Relaxed surfaces of MgAgSb (F-43m)

Miller indices refer to the conventional cell with roughly a = 6.7 Å. A slab's termination, or an adsorbate's site, needn't be the most stable one. Unless it was free, the lattice is the bulk crystal's, which may come from another functional.

A (110) slab with O2H added as an adsorbate (Ag8HMg8O2Sb8), relaxed in RPBE with the first 12 atoms held:
27
Lattice="4.6983 6.6444 0 -4.6983 6.6444 0 0 0 21.4475" pbc="T T F"
Sb 0 3.338 5.759
Ag -2.349 8.487 5.8
Ag 2.349 8.487 5.8
Sb 0 9.982 5.759
Mg 0 0.484 6.596
Mg 0 7.128 6.596
Mg -2.349 9.757 8.212
Mg 2.349 9.757 8.212
Ag 0 4.716 8.309
Sb -2.349 6.436 8.258
Sb 2.349 6.436 8.258
Ag 0 11.361 8.309
Sb -0.004 3.105 10.54
Ag -2.362 8.069 10.664
Ag 2.346 8.066 10.666
Sb -0.005 9.662 10.684
Mg -0.007 13.023 10.713
Mg -0.016 6.295 10.891
Mg 1.719 3.787 12.848
Mg -1.713 3.771 12.857
Ag 0.003 11.28 12.937
Sb -2.639 6.615 13.145
Sb 2.652 6.625 13.152
Ag 0.007 6.332 13.687
O 0.007 3.219 13.762
O 0.002 3.201 15.275
H 0.009 2.232 15.414

A (110) slab with O2H added as an adsorbate (Ag8HMg8O2Sb8), relaxed in RPBE with the first 12 atoms held:
27
Lattice="4.6983 6.6444 0 -4.6983 6.6444 0 0 0 21.4475" pbc="T T F"
Sb 0 3.338 5.759
Ag -2.349 8.487 5.8
Ag 2.349 8.487 5.8
Sb 0 9.982 5.759
Mg 0 0.484 6.596
Mg 0 7.128 6.596
Mg -2.349 9.757 8.212
Mg 2.349 9.757 8.212
Ag 0 4.716 8.309
Sb -2.349 6.436 8.258
Sb 2.349 6.436 8.258
Ag 0 11.361 8.309
Ag -2.355 8.076 10.62
Sb 0.004 9.767 10.579
Sb 0.006 3.035 10.694
Mg 0 6.422 10.675
Ag 2.368 8.064 10.652
Mg 0.012 12.931 11.044
Mg -1.923 10.347 12.731
Ag -0.024 4.723 12.902
Mg 1.801 10.26 12.86
Sb -2.16 6.582 13.06
Sb 2.097 6.641 13.135
Ag -0.047 12.637 13.847
H -0.523 8.575 14.279
O -0.787 9.522 14.285
O 0.513 10.282 14.416
